Relaxed point defects in AgCd2AlTe4 (I-4)

Each is one defect in a periodic cell, named by the atoms that it adds and removes. Nearby atoms may have rearranged, and its site needn't be the most stable one. Unless it was free, the lattice is the bulk crystal's, which may come from another functional.

One Te vacancy (Ag6Al6Cd12Te23, charge +2), relaxed in r2SCAN+rVV10:
47
Lattice="3.1836 -9.5508 -6.384 3.1836 9.5508 -6.384 9.5508 -3.1836 6.384" pbc="T T T"
Cd 6.357 -3.243 -9.669
Cd 5.924 3.586 -9.198
Al 9.936 -0.47 -9.145
Te 4.574 -4.777 -8.069
Te 7.989 -1.605 -7.977
Te 4.687 1.426 -8.023
Cd 6.68 -5.97 -6.807
Ag 9.48 -3.295 -6.322
Cd 6.409 0.036 -6.286
Cd 12.706 -0.011 -6.294
Ag 9.555 3.182 -6.342
Cd 6.349 6.302 -6.334
Te 4.842 -1.695 -4.753
Te 11.158 -1.736 -4.755
Te 14.309 -4.617 -4.73
Te 7.952 1.705 -4.711
Te 4.848 4.587 -4.744
Te 7.846 -4.763 -4.636
Cd 9.647 -6.446 -3.207
Al 6.329 -3.164 -3.201
Al 12.702 -3.187 -3.229
Cd 3.174 0.028 -3.238
Al 6.427 3.174 -3.187
Cd 9.571 -0.014 -3.145
Te 11.207 -10.962 -1.679
Te 11.234 -4.693 -1.67
Te 1.559 -1.69 -1.665
Te 7.826 -1.676 -1.652
Te 4.939 1.613 -1.667
Te 11.285 1.676 -1.652
Te 7.844 -8.018 -1.619
Te 4.911 -4.727 -1.619
Te 7.86 4.725 -1.629
Ag 12.38 6.09 -0.423
Ag 12.769 -0.023 -0.073
Ag 12.728 -6.278 -0.011
Cd 9.552 -3.163 -0.023
Ag 6.441 0.014 0.004
Cd 9.615 3.228 -0.013
Te 11.02 -7.739 1.576
Te 8.021 -4.846 1.614
Te 4.722 -1.473 1.587
Te 11.101 -1.47 1.591
Te 8.094 1.487 1.585
Al 9.579 -0.016 3.122
Al 9.513 -6.305 3.182
Cd 6.391 -3.19 3.188

One Te vacancy (Ag6Al6Cd12Te23, charge -2), relaxed in r2SCAN+rVV10:
47
Lattice="3.1836 -9.5508 -6.384 3.1836 9.5508 -6.384 9.5508 -3.1836 6.384" pbc="T T T"
Cd 6.432 -3.094 -9.577
Al 9.397 0.109 -9.276
Te 4.944 1.617 -8.272
Te 4.637 -4.743 -8.106
Te 8.135 -1.691 -7.778
Ag 3.356 3.148 -6.534
Cd 5.426 -6.956 -6.372
Cd 6.306 -0.009 -6.404
Ag 3.524 -8.974 -6.259
Ag 9.471 -3.508 -6.111
Te 7.542 -4.981 -4.796
Te 14.462 -4.442 -4.834
Te 4.876 4.702 -4.765
Te 4.808 -1.717 -4.736
Te 11.205 -1.748 -4.748
Te 7.857 1.738 -4.739
Cd 4.332 -7.818 -3.757
Cd 9.471 -6.319 -3.212
Al 6.308 -3.301 -3.19
Al 12.832 -3.119 -3.182
Cd 3.2 0.038 -3.178
Cd 9.534 0.007 -3.204
Al 6.321 3.19 -3.151
Te 4.723 -4.84 -1.817
Te 11.24 -10.969 -1.696
Te 11.269 -4.661 -1.692
Te 7.765 -1.659 -1.674
Te 11.298 1.688 -1.675
Te 1.424 -1.528 -1.564
Te 4.724 1.81 -1.562
Te 7.865 4.728 -1.633
Te 7.949 -8.009 -1.475
Ag 6.306 -6.251 -0.051
Cd 3.256 -3.173 -0.095
Ag 12.611 -6.412 0.033
Cd 9.545 -3.123 -0.026
Ag 6.253 0.056 -0.035
Cd 9.695 3.295 -0.004
Cd 9.685 -9.441 0.191
Te 8.016 1.586 1.533
Te 11.111 -1.392 1.575
Te 7.986 -4.794 1.652
Te 4.516 -1.312 1.695
Te 11.209 -7.871 1.902
Al 9.528 0.12 3.109
Al 9.591 -6.283 3.157
Cd 6.272 -3.033 3.152

One Te vacancy (Ag6Al6Cd12Te23, charge +1, atomic moments summing to 0.4 μB), relaxed in r2SCAN+rVV10:
47
Lattice="3.1836 -9.5508 -6.384 3.1836 9.5508 -6.384 9.5508 -3.1836 6.384" pbc="T T T"
Cd 6.356 -3.226 -9.667
Cd 5.934 3.578 -9.208
Al 10.436 -0.968 -8.668
Te 4.595 -4.778 -8.061
Te 7.944 -1.557 -8.067
Te 4.701 1.413 -8.03
Cd 6.725 -5.921 -6.773
Ag 9.437 -3.223 -6.425
Ag 3.187 -3.108 -6.366
Cd 12.6 0.079 -6.379
Cd 6.428 -0.031 -6.305
Ag 9.563 3.191 -6.324
Cd 6.367 6.316 -6.312
Te 14.288 -4.62 -4.764
Te 11.165 -1.735 -4.779
Te 4.83 4.58 -4.76
Te 4.832 -1.688 -4.715
Te 7.928 1.693 -4.73
Te 7.913 -4.718 -4.617
Al 6.34 -3.169 -3.192
Al 12.706 -3.176 -3.247
Cd 3.154 0.035 -3.203
Cd 9.563 -0.028 -3.18
Al 6.403 3.159 -3.201
Cd 9.642 -6.469 -3.126
Te 11.18 -10.919 -1.704
Te 7.748 -7.977 -1.699
Te 11.264 -4.681 -1.657
Te 1.535 -1.697 -1.654
Te 11.271 1.674 -1.676
Te 7.846 4.718 -1.67
Te 4.907 -4.725 -1.618
Te 7.833 -1.666 -1.647
Te 4.932 1.618 -1.646
Ag 12.331 6.113 -0.471
Ag 12.769 -0.03 -0.112
Cd 9.552 -3.168 -0.02
Ag 6.442 0.007 0.038
Cd 9.587 3.228 -0.042
Te 11.005 -7.759 1.571
Te 8.008 -4.821 1.635
Te 11.105 -1.463 1.588
Te 4.636 -1.403 1.554
Te 8.096 1.508 1.6
Cd 6.313 -3.1 3.105
Al 9.589 -0.004 3.126
Al 9.51 -6.301 3.165

One Te vacancy (Ag6Al6Cd12Te23, charge -1, atomic moments summing to 0.5 μB), relaxed in r2SCAN+rVV10:
47
Lattice="3.1836 -9.5508 -6.384 3.1836 9.5508 -6.384 9.5508 -3.1836 6.384" pbc="T T T"
Cd 6.395 -3.139 -9.571
Al 9.462 0.032 -9.384
Te 4.937 1.618 -8.271
Te 4.627 -4.786 -8.043
Te 8.097 -1.619 -7.854
Ag 3.35 3.173 -6.521
Cd 6.297 0.019 -6.367
Ag 3.589 -8.971 -6.22
Cd 5.605 -6.843 -6.238
Ag 9.459 -3.443 -6.168
Te 7.561 -4.93 -4.814
Te 14.469 -4.461 -4.829
Te 4.79 -1.723 -4.757
Te 11.191 -1.745 -4.756
Te 7.848 1.745 -4.715
Te 4.871 4.696 -4.748
Cd 4.177 -7.734 -3.72
Cd 9.487 -6.314 -3.25
Al 6.279 -3.285 -3.193
Al 12.829 -3.131 -3.207
Cd 3.195 0.029 -3.19
Cd 9.53 0.003 -3.195
Al 6.308 3.195 -3.126
Te 4.713 -4.86 -1.836
Te 11.262 -4.657 -1.71
Te 7.767 -1.676 -1.683
Te 11.293 1.683 -1.672
Te 11.279 -10.968 -1.634
Te 7.878 -7.996 -1.56
Te 1.442 -1.527 -1.55
Te 7.857 4.731 -1.62
Te 4.719 1.777 -1.544
Cd 3.242 -3.206 -0.097
Ag 12.574 -6.401 0.023
Ag 6.286 -6.251 -0.036
Cd 9.545 -3.128 -0.027
Ag 6.302 0.059 -0.047
Cd 9.69 3.286 -0.002
Cd 9.616 -9.428 0.16
Te 7.997 -4.812 1.646
Te 11.119 -1.403 1.572
Te 8.038 1.566 1.555
Te 4.584 -1.358 1.656
Te 11.18 -7.89 1.867
Al 9.552 0.093 3.126
Al 9.592 -6.291 3.171
Cd 6.329 -3.068 3.197

One Te vacancy (Ag6Al6Cd12Te23, charge -3, atomic moments summing to 0.4 μB), relaxed in r2SCAN+rVV10:
47
Lattice="3.1836 -9.5508 -6.384 3.1836 9.5508 -6.384 9.5508 -3.1836 6.384" pbc="T T T"
Cd 6.446 -3.08 -9.578
Al 9.362 0.216 -9.37
Te 4.892 1.595 -8.205
Te 4.67 -4.75 -8.09
Te 8.169 -1.648 -7.821
Ag 3.343 3.147 -6.49
Cd 5.425 -7.051 -6.391
Cd 6.329 -0.032 -6.405
Ag 3.467 -8.977 -6.243
Ag 9.46 -3.489 -6.13
Te 7.545 -4.971 -4.801
Te 14.431 -4.452 -4.83
Te 7.899 1.722 -4.767
Te 4.901 4.71 -4.762
Te 11.219 -1.753 -4.749
Te 4.809 -1.714 -4.723
Cd 4.226 -7.718 -3.8
Cd 9.455 -6.343 -3.216
Al 6.307 -3.309 -3.186
Al 12.824 -3.128 -3.162
Cd 9.542 -0.01 -3.208
Al 6.357 3.172 -3.171
Cd 3.203 0.037 -3.139
Te 4.703 -4.84 -1.827
Te 11.233 -10.962 -1.701
Te 11.256 -4.677 -1.694
Te 7.762 -1.66 -1.667
Te 11.302 1.68 -1.675
Te 1.405 -1.53 -1.554
Te 4.742 1.834 -1.575
Te 7.873 4.731 -1.635
Te 7.957 -8.01 -1.463
Ag 6.307 -6.239 -0.077
Cd 3.286 -3.146 -0.09
Ag 12.618 -6.42 0.029
Cd 9.548 -3.126 -0.025
Ag 6.231 0.06 -0.039
Cd 9.685 3.281 -0.003
Cd 9.703 -9.433 0.197
Te 8.025 1.564 1.543
Te 7.994 -4.81 1.643
Te 11.108 -1.406 1.603
Te 4.551 -1.326 1.708
Te 11.221 -7.867 1.92
Cd 6.281 -3.043 3.144
Al 9.547 0.12 3.136
Al 9.593 -6.288 3.16

One Al vacancy (Ag6Al5Cd12Te24, charge -3), relaxed in r2SCAN+rVV10:
47
Lattice="3.1836 -9.5508 -6.384 3.1836 9.5508 -6.384 9.5508 -3.1836 6.384" pbc="T T T"
Cd 6.452 -3.281 -9.723
Al 9.561 -0.043 -9.577
Cd 6.362 3.186 -9.487
Te 4.687 -4.846 -8.019
Te 8.082 -1.567 -8.042
Te 4.66 1.503 -7.944
Cd 6.435 -6.523 -6.461
Ag 9.671 -3.274 -6.457
Ag 3.193 -3.184 -6.384
Cd 12.724 -0.018 -6.385
Ag 3.185 9.547 -6.383
Cd 6.55 0.041 -6.308
Ag 9.466 3.056 -6.325
Ag 3.244 3.331 -6.311
Cd 6.193 6.312 -6.287
Te 7.856 -4.66 -4.778
Te 4.832 -8.067 -4.698
Te 14.258 -4.662 -4.712
Te 4.851 -1.686 -4.745
Te 11.209 -1.719 -4.724
Te 7.763 1.802 -4.624
Te 4.972 4.549 -4.612
Cd 9.564 -6.367 -3.269
Cd 9.477 0.103 -3.337
Al 6.353 -3.185 -3.192
Al 12.765 -3.157 -3.172
Al 12.69 3.192 -3.195
Cd 3.288 0.088 -3.05
Cd 9.441 6.293 -3.037
Te 4.998 1.798 -1.766
Te 7.733 4.562 -1.777
Te 11.267 -11.054 -1.67
Te 7.858 -8.016 -1.664
Te 1.476 -1.653 -1.683
Te 7.844 -1.643 -1.657
Te 11.234 1.66 -1.652
Te 4.882 -4.67 -1.587
Te 11.241 -4.692 -1.649
Ag 6.228 0.058 -0.074
Cd 9.489 3.337 -0.098
Cd 9.517 -3.157 0.024
Te 7.986 -4.889 1.632
Te 4.709 -1.504 1.638
Te 11.092 -1.471 1.641
Te 8.049 1.471 1.574
Te 11.068 -7.852 1.658
Al 9.571 0.036 3.167

One interstitial Te atom (Ag6Al6Cd12Te25, charge -2), relaxed in r2SCAN+rVV10:
49
Lattice="3.1836 -9.5508 -6.384 3.1836 9.5508 -6.384 9.5508 -3.1836 6.384" pbc="T T T"
Cd 6.291 -3.169 -9.585
Al 9.448 -0.016 -9.559
Cd 6.266 3.082 -9.547
Te 4.584 -4.871 -8.102
Te 7.99 -1.528 -7.997
Te 4.542 1.489 -7.984
Cd 6.249 -6.448 -6.559
Ag 9.649 -3.258 -6.552
Cd 6.409 6.329 -6.368
Cd 12.648 -0.104 -6.343
Cd 6.261 -0.021 -6.321
Ag 9.485 3.248 -6.344
Te 4.575 -1.947 -5.134
Te 7.809 -4.705 -5.014
Te 14.245 -4.593 -4.775
Te 7.814 1.731 -4.751
Te 4.802 -8.068 -4.747
Te 11.076 -1.755 -4.694
Te 4.838 4.684 -4.724
Te 11.366 -7.328 -4.157
Te 2.215 1.448 -4.055
Al 6.142 -3.343 -3.597
Al 12.651 -3.229 -3.183
Cd 9.101 -6.177 -3.061
Cd 9.281 -0.152 -3.098
Al 6.425 3.297 -3.144
Al 12.642 2.986 -3.022
Cd 3.951 -0.428 -2.844
Te 7.174 -1.66 -2.062
Te 8.068 4.916 -1.923
Te 4.835 -4.775 -1.756
Te 1.524 -1.777 -1.661
Te 11.333 -10.99 -1.552
Te 10.97 -4.52 -1.61
Te 7.714 -8.096 -1.549
Te 11.092 1.47 -1.484
Te 5.156 1.751 -1.436
Ag 12.309 -6.534 -0.304
Ag 0.078 -0.06 -0.065
Cd 9.387 3.278 -0.067
Ag 12.611 -0.156 0.226
Cd 10.143 -3.257 0.676
Te 8.592 -0.969 0.728
Ag 6.388 0.804 0.778
Te 4.634 -1.303 1.567
Te 10.968 -7.947 1.69
Te 8.132 -5.046 1.7
Cd 6.815 -2.74 2.734
Al 9.609 -0.114 2.982

One interstitial Te atom (Ag6Al6Cd12Te25, charge -1, atomic moments summing to 0.6 μB), relaxed in r2SCAN+rVV10:
49
Lattice="3.1836 -9.5508 -6.384 3.1836 9.5508 -6.384 9.5508 -3.1836 6.384" pbc="T T T"
Cd 6.341 -3.172 -9.584
Al 9.511 0 -9.588
Cd 6.291 3.132 -9.605
Te 4.631 -4.87 -8.088
Te 8.037 -1.511 -8.031
Te 4.599 1.52 -8.031
Cd 6.299 -6.581 -6.631
Ag 9.566 -3.182 -6.423
Cd 6.33 0.027 -6.378
Cd 6.437 6.29 -6.338
Te 7.695 -4.711 -5.07
Te 4.666 -1.812 -5.035
Te 4.815 -8.097 -4.774
Te 11.177 -1.701 -4.761
Te 7.885 1.709 -4.75
Te 14.228 -4.635 -4.741
Te 4.853 4.644 -4.708
Te 11.07 -7.391 -4.158
Te 2.154 1.585 -4.157
Al 6.166 -3.287 -3.545
Al 12.673 -3.181 -3.198
Al 6.369 3.146 -3.17
Cd 9.352 -0.164 -3.137
Al 12.653 3.083 -3.126
Cd 9.031 -5.903 -2.964
Cd 3.507 -0.472 -2.897
Te 7.608 -1.993 -1.945
Te 4.824 -4.747 -1.763
Te 11.288 -11.029 -1.67
Te 7.863 4.706 -1.676
Te 7.735 -8.035 -1.586
Te 11.086 -4.512 -1.562
Te 11.146 1.571 -1.598
Te 1.427 -1.811 -1.529
Te 5.099 1.493 -1.549
Ag 12.485 -6.472 -0.249
Cd 9.53 -9.57 -0.043
Ag 6.32 -6.268 0.016
Ag 12.7 6.364 -0.031
Ag 12.675 -0.075 0.084
Cd 9.435 3.148 0.079
Cd 9.979 -3.142 0.59
Te 8.95 -0.525 0.615
Ag 6.405 0.496 0.619
Te 11.005 -7.868 1.637
Te 4.717 -1.45 1.647
Te 8.064 -4.9 1.679
Al 9.564 -0.001 3.048
Cd 6.412 -3.149 3.197

One interstitial Te atom (Ag6Al6Cd12Te25, charge -3, atomic moments summing to 0.5 μB), relaxed in r2SCAN+rVV10:
49
Lattice="3.1836 -9.5508 -6.384 3.1836 9.5508 -6.384 9.5508 -3.1836 6.384" pbc="T T T"
Cd 6.326 -3.161 -9.593
Al 9.46 0.005 -9.59
Cd 6.208 3.068 -9.59
Te 4.588 -4.856 -8.132
Te 8.004 -1.491 -8.004
Te 4.513 1.5 -7.972
Ag 9.665 -3.246 -6.573
Cd 6.262 -6.37 -6.531
Cd 12.665 -0.112 -6.383
Ag 9.448 3.23 -6.366
Cd 6.24 -0.008 -6.298
Te 4.513 -1.919 -5.168
Te 7.809 -4.625 -4.974
Te 4.8 -8.055 -4.779
Te 14.24 -4.597 -4.765
Te 4.872 4.727 -4.765
Te 11.094 -1.752 -4.71
Te 7.821 1.719 -4.717
Te 11.361 -7.377 -4.16
Te 2.327 1.368 -3.978
Al 6.043 -3.321 -3.615
Al 12.646 -3.227 -3.184
Al 6.476 3.383 -3.158
Cd 9.126 -6.17 -3.094
Cd 9.229 -0.256 -3.02
Al 12.527 2.964 -2.978
Cd 4.117 -0.596 -2.549
Te 6.989 -1.617 -2.023
Te 8.141 4.977 -1.924
Te 4.781 -4.81 -1.789
Te 1.456 -1.806 -1.723
Te 11.388 -10.987 -1.564
Te 7.723 -8.083 -1.572
Te 10.96 -4.512 -1.613
Te 11.018 1.4 -1.473
Te 5.181 1.918 -1.452
Ag 12.282 -6.563 -0.324
Cd 3.232 -3.145 -0.061
Ag 0.082 -0.1 -0.067
Cd 9.37 3.266 -0.056
Ag 12.574 -0.163 0.3
Te 8.639 -1.024 0.727
Ag 6.448 0.788 0.658
Cd 10.219 -3.313 0.763
Te 4.661 -1.269 1.541
Te 10.906 -7.93 1.693
Te 8.099 -5.056 1.668
Cd 6.845 -2.715 2.716
Al 9.732 -0.199 2.955

Te in place of one Ag atom (Ag5Al6Cd12Te25, charge +2, atomic moments summing to 0.6 μB), loosely relaxed in r2SCAN+rVV10:
48
Lattice="3.1836 -9.5508 -6.384 3.1836 9.5508 -6.384 9.5508 -3.1836 6.384" pbc="T T T"
Cd 6.446 -3.268 -9.464
Al 9.617 -0.053 -9.51
Cd 6.197 3.337 -9.462
Te 4.613 -4.848 -8.01
Te 8.072 -1.508 -7.997
Te 4.66 1.517 -7.992
Cd 6.417 -6.321 -6.507
Ag 9.497 -3.222 -6.356
Cd 12.72 -0.043 -6.36
Ag 9.55 3.129 -6.416
Cd 6.42 6.316 -6.357
Cd 6.374 0.002 -6.345
Te 3.461 9.195 -6
Te 4.828 -1.72 -4.774
Te 11.15 -1.699 -4.758
Te 4.828 4.667 -4.763
Te 7.843 -4.688 -4.737
Te 7.885 1.729 -4.748
Te 4.937 -7.89 -4.562
Te 14.048 -4.83 -4.535
Cd 3.284 0.157 -3.341
Cd 9.549 -6.346 -3.211
Al 6.352 -3.163 -3.204
Cd 9.521 0.03 -3.196
Al 6.384 3.221 -3.218
Al 12.618 -3.07 -3.114
Te 1.672 -1.758 -1.878
Te 11.248 -11.065 -1.685
Te 7.837 -1.653 -1.664
Te 4.939 1.673 -1.66
Te 11.281 1.663 -1.668
Te 7.823 4.769 -1.662
Te 7.898 -8.04 -1.639
Te 4.92 -4.725 -1.649
Te 11.223 -4.697 -1.632
Cd 9.476 3.131 -0.149
Ag 12.714 -6.344 -0.017
Cd 9.509 -3.174 -0.016
Ag 6.405 0.009 -0.019
Ag 12.731 0.009 -0.009
Te 11.033 -7.819 1.58
Te 7.973 -4.882 1.584
Te 4.706 -1.439 1.597
Te 11.036 -1.448 1.585
Te 8.02 1.503 1.626
Al 9.467 -6.372 3.094
Cd 6.346 -3.18 3.135
Al 9.557 0.023 3.146

Ag in place of one Te atom (Ag7Al6Cd12Te23, charge +3), relaxed in r2SCAN+rVV10:
48
Lattice="3.1836 -9.5508 -6.384 3.1836 9.5508 -6.384 9.5508 -3.1836 6.384" pbc="T T T"
Cd 6.254 -3.32 -9.722
Al 9.915 -0.579 -9.108
Cd 5.866 3.554 -9.147
Te 4.5 -4.811 -8.079
Te 7.865 -1.621 -8.057
Te 4.662 1.357 -8.048
Cd 6.643 -5.963 -6.862
Ag 9.632 -3.105 -6.571
Ag 9.509 3.168 -6.404
Cd 6.387 0.02 -6.28
Cd 6.169 6.399 -6.171
Cd 12.936 -0.197 -6.086
Te 7.912 -4.609 -4.792
Te 14.278 -4.634 -4.769
Te 4.778 -1.683 -4.793
Te 4.768 4.508 -4.762
Te 11.127 -1.756 -4.719
Te 7.928 1.699 -4.747
Al 6.279 -3.132 -3.264
Cd 3.12 0.026 -3.267
Cd 9.688 -6.532 -3.221
Al 12.663 -3.259 -3.239
Al 6.38 3.132 -3.214
Al 12.657 3.217 -3.208
Cd 9.539 6.297 -3.237
Cd 9.522 0 -3.149
Ag 6.862 -6.096 -2.757
Te 11.166 -11.019 -1.735
Te 11.158 -4.717 -1.679
Te 1.537 -1.712 -1.696
Te 7.786 -1.694 -1.693
Te 4.879 1.594 -1.693
Te 11.257 1.65 -1.663
Te 7.852 4.651 -1.675
Te 4.791 -4.598 -1.586
Te 7.951 -8.248 -1.468
Ag 12.361 6.063 -0.464
Ag 12.693 -6.268 -0.057
Ag 12.738 -0.087 -0.15
Ag 6.386 -0.009 -0.069
Cd 9.489 -3.165 -0.031
Cd 9.597 3.195 -0.017
Te 8.054 1.428 1.527
Te 11.062 -7.721 1.607
Te 7.996 -4.893 1.578
Te 4.715 -1.473 1.588
Te 11.061 -1.486 1.551
Al 9.541 -0.052 3.092

Ag in place of one Te atom (Ag7Al6Cd12Te23, charge -1), relaxed in r2SCAN+rVV10:
48
Lattice="3.1836 -9.5508 -6.384 3.1836 9.5508 -6.384 9.5508 -3.1836 6.384" pbc="T T T"
Cd 6.459 -3.007 -9.657
Cd 6.84 2.755 -9.409
Al 9.407 0.167 -9.113
Te 4.606 -4.658 -8.246
Te 4.7 1.488 -7.979
Te 8.128 -1.681 -7.76
Cd 5.46 -6.968 -6.881
Ag 3.216 3.221 -6.387
Cd 6.331 -0.09 -6.3
Cd 12.842 -0.032 -6.212
Ag 9.457 -3.54 -6.105
Te 14.507 -4.354 -4.891
Te 7.512 -5.024 -4.834
Te 4.886 4.713 -4.758
Te 4.79 -1.801 -4.721
Te 11.182 -1.795 -4.729
Te 7.889 1.703 -4.747
Ag 5.1 -8.382 -4.645
Cd 9.474 -6.322 -3.284
Al 6.39 -3.298 -3.231
Al 12.811 -3.196 -3.207
Cd 3.228 0.026 -3.204
Cd 9.542 -0.02 -3.183
Al 6.384 3.205 -3.195
Te 11.152 -10.932 -1.838
Te 11.265 -4.733 -1.704
Te 7.788 -1.677 -1.662
Te 1.475 -1.625 -1.651
Te 11.28 1.674 -1.673
Te 4.832 1.775 -1.654
Te 7.873 4.757 -1.659
Te 4.893 -4.673 -1.558
Te 8.017 -7.978 -1.439
Ag 0.32 0.559 -0.328
Cd 9.564 -3.171 -0.051
Ag 12.624 -6.466 0.021
Cd 3.215 -3.056 0.045
Ag 6.259 0.022 -0.041
Cd 9.732 3.37 -0.015
Ag 6.408 -6.321 0.057
Te 8.012 1.629 1.436
Te 11.061 -1.437 1.611
Te 8.102 -4.863 1.686
Te 4.515 -1.222 1.744
Te 11.281 -8.041 1.849
Al 9.483 0.161 3.022
Cd 6.26 -3.099 3.064
Al 9.66 -6.421 3.167

Ag in place of one Te atom (Ag7Al6Cd12Te23, charge -3), relaxed in r2SCAN+rVV10:
48
Lattice="3.1836 -9.5508 -6.384 3.1836 9.5508 -6.384 9.5508 -3.1836 6.384" pbc="T T T"
Ag 7.133 1.344 -10.299
Cd 6.442 -3.212 -9.557
Al 9.119 0.126 -9.534
Te 5.002 1.547 -8.323
Te 4.697 -4.885 -8.098
Te 8.173 -1.777 -7.843
Ag 3.412 3.086 -6.599
Cd 6.354 -0.117 -6.484
Cd 5.089 -7.375 -6.372
Ag 3.227 -3.355 -6.282
Ag 9.601 -3.476 -6.158
Te 14.358 -4.645 -4.796
Te 7.859 1.667 -4.784
Te 4.906 4.637 -4.804
Te 7.74 -4.821 -4.668
Te 11.282 -1.77 -4.749
Te 4.882 -1.717 -4.669
Cd 4.486 -5.544 -4.265
Cd 9.641 0.041 -3.269
Al 12.847 -3.18 -3.162
Al 6.341 3.12 -3.165
Cd 9.507 -6.331 -3.083
Al 6.544 -3.113 -3.09
Cd 3.257 0.088 -3.135
Te 11.289 -11.102 -1.712
Te 1.468 -1.653 -1.738
Te 11.325 1.67 -1.666
Te 7.902 4.656 -1.669
Te 7.817 -8.102 -1.633
Te 11.369 -4.715 -1.594
Te 7.946 -1.487 -1.582
Te 5 -4.52 -1.524
Te 4.7 1.885 -1.516
Ag 6.198 0.086 -0.055
Cd 9.605 -9.528 -0.043
Ag 6.404 -6.391 -0.021
Cd 9.605 -3.16 -0.006
Cd 3.204 -3.052 0.012
Cd 9.61 3.154 0.014
Ag 0.219 0.048 0.051
Te 7.952 -4.775 1.63
Te 11.162 -1.41 1.568
Te 7.965 1.516 1.611
Te 4.536 -1.291 1.716
Te 11.012 -7.912 1.752
Al 9.514 -6.312 3.081
Al 9.551 0.056 3.115
Cd 6.225 -3.022 3.152

Ag in place of one Te atom (Ag7Al6Cd12Te23, charge +2, atomic moments summing to 0.5 μB), relaxed in r2SCAN+rVV10:
48
Lattice="3.1836 -9.5508 -6.384 3.1836 9.5508 -6.384 9.5508 -3.1836 6.384" pbc="T T T"
Cd 6.198 -3.36 -9.66
Cd 5.899 3.542 -9.126
Al 10.303 -1.037 -8.689
Te 7.77 -1.525 -8.21
Te 4.488 -4.891 -8.018
Te 4.653 1.369 -8.024
Cd 6.732 -5.913 -6.828
Ag 9.703 -2.9 -6.791
Ag 9.506 3.152 -6.451
Cd 6.394 -0.047 -6.295
Cd 12.821 -0.049 -6.198
Cd 6.117 6.42 -6.117
Te 14.247 -4.673 -4.77
Te 8.043 -4.476 -4.849
Te 7.913 1.689 -4.78
Te 4.782 -1.686 -4.737
Te 11.151 -1.727 -4.74
Te 4.723 4.488 -4.745
Al 12.682 -3.228 -3.252
Al 6.317 -3.148 -3.251
Cd 9.681 -6.488 -3.215
Cd 3.106 0.013 -3.213
Cd 9.504 -0.016 -3.181
Al 6.356 3.097 -3.23
Al 12.667 3.194 -3.224
Ag 6.901 -5.885 -2.778
Te 11.086 -11.035 -1.753
Te 11.219 -4.712 -1.679
Te 1.486 -1.718 -1.672
Te 7.796 -1.69 -1.669
Te 4.889 1.576 -1.658
Te 11.228 1.648 -1.683
Te 7.837 4.632 -1.722
Te 7.91 -8.166 -1.592
Te 4.767 -4.552 -1.547
Ag 12.295 6.069 -0.463
Ag 12.691 -0.087 -0.15
Ag 12.728 -6.276 -0.028
Cd 9.518 -3.187 -0.045
Ag 6.376 -0.045 0.002
Cd 9.555 3.184 -0.033
Te 8.017 -4.93 1.549
Te 11.088 -7.75 1.619
Te 4.651 -1.468 1.597
Te 11.052 -1.507 1.581
Te 8.054 1.427 1.557
Cd 6.315 -3.27 3.015
Al 9.509 -0.09 3.123

Ag in place of one Te atom (Ag7Al6Cd12Te23, charge -2, atomic moments summing to 0.5 μB), relaxed in r2SCAN+rVV10:
48
Lattice="3.1836 -9.5508 -6.384 3.1836 9.5508 -6.384 9.5508 -3.1836 6.384" pbc="T T T"
Ag 7.214 1.307 -10.304
Cd 6.461 -3.186 -9.557
Al 9.176 0.012 -9.548
Te 5.026 1.568 -8.33
Te 4.7 -4.868 -8.112
Te 8.183 -1.787 -7.808
Ag 3.422 3.078 -6.599
Cd 6.367 -0.093 -6.481
Ag 3.383 -9.385 -6.406
Ag 9.571 3.125 -6.388
Cd 5.196 -7.218 -6.296
Ag 3.214 -3.339 -6.317
Ag 9.578 -3.507 -6.116
Te 14.413 -4.596 -4.798
Te 4.892 4.625 -4.784
Te 7.663 -4.869 -4.707
Te 11.258 -1.783 -4.728
Te 4.876 -1.724 -4.697
Te 7.841 1.671 -4.744
Cd 4.253 -5.489 -4.262
Al 12.867 -3.171 -3.163
Cd 9.63 0.044 -3.241
Cd 3.273 0.094 -3.183
Cd 9.474 -6.332 -3.115
Al 6.523 -3.131 -3.122
Al 6.327 3.134 -3.132
Te 11.283 -11.042 -1.712
Te 7.791 -8.118 -1.658
Te 1.52 -1.615 -1.684
Te 11.357 -4.72 -1.627
Te 4.982 -4.598 -1.591
Te 7.927 -1.529 -1.592
Te 11.338 1.672 -1.647
Te 7.894 4.661 -1.636
Te 4.697 1.844 -1.493
Cd 9.539 -9.549 -0.023
Cd 9.616 -3.168 -0.014
Cd 3.225 -3.124 0.016
Ag 6.236 0.068 -0.04
Cd 9.647 3.188 0.026
Te 7.973 -4.806 1.619
Te 11.155 -1.406 1.557
Te 7.975 1.544 1.596
Te 10.959 -7.862 1.716
Te 4.598 -1.365 1.701
Al 9.552 0.081 3.092
Al 9.526 -6.268 3.156
Cd 6.276 -3.093 3.162

Ag in place of one Al atom (Ag7Al5Cd12Te24, charge -2), relaxed in r2SCAN+rVV10:
48
Lattice="3.1836 -9.5508 -6.384 3.1836 9.5508 -6.384 9.5508 -3.1836 6.384" pbc="T T T"
Cd 6.421 -3.217 -9.658
Al 9.562 -0.04 -9.573
Cd 6.347 3.186 -9.504
Te 4.697 -4.83 -8.019
Te 8.091 -1.571 -8.041
Te 4.655 1.5 -7.971
Cd 6.362 -6.456 -6.389
Ag 3.188 -3.189 -6.385
Cd 6.451 -0.022 -6.375
Cd 12.742 -0.011 -6.385
Cd 6.265 6.374 -6.358
Ag 9.584 -3.163 -6.331
Te 7.854 -4.66 -4.752
Te 7.947 1.674 -4.845
Te 4.761 4.674 -4.835
Te 4.816 -8.081 -4.675
Te 14.281 -4.634 -4.701
Te 4.834 -1.691 -4.743
Te 11.245 -1.69 -4.702
Cd 9.582 -6.359 -3.266
Cd 9.493 0.033 -3.287
Al 6.348 -3.175 -3.193
Al 12.758 -3.171 -3.174
Ag 6.365 3.18 -3.177
Al 12.684 3.18 -3.215
Cd 3.194 0.032 -3.124
Cd 9.548 6.338 -3.075
Te 7.906 -8.042 -1.701
Te 1.432 -1.66 -1.691
Te 7.848 -1.657 -1.653
Te 11.19 1.674 -1.692
Te 11.304 -11.029 -1.649
Te 4.874 -4.671 -1.618
Te 11.25 -4.703 -1.65
Te 4.841 1.574 -1.555
Te 7.885 4.773 -1.551
Ag 6.396 -6.41 -0.067
Ag 12.669 0.041 -0.052
Cd 9.533 -3.174 0.007
Ag 0.011 0.006 0.001
Ag 6.336 -0.049 0.045
Cd 9.57 3.273 -0.013
Te 7.994 -4.883 1.619
Te 11.075 -1.476 1.636
Te 8.069 1.475 1.598
Te 11.071 -7.847 1.653
Te 4.706 -1.543 1.681
Al 9.589 0.041 3.181
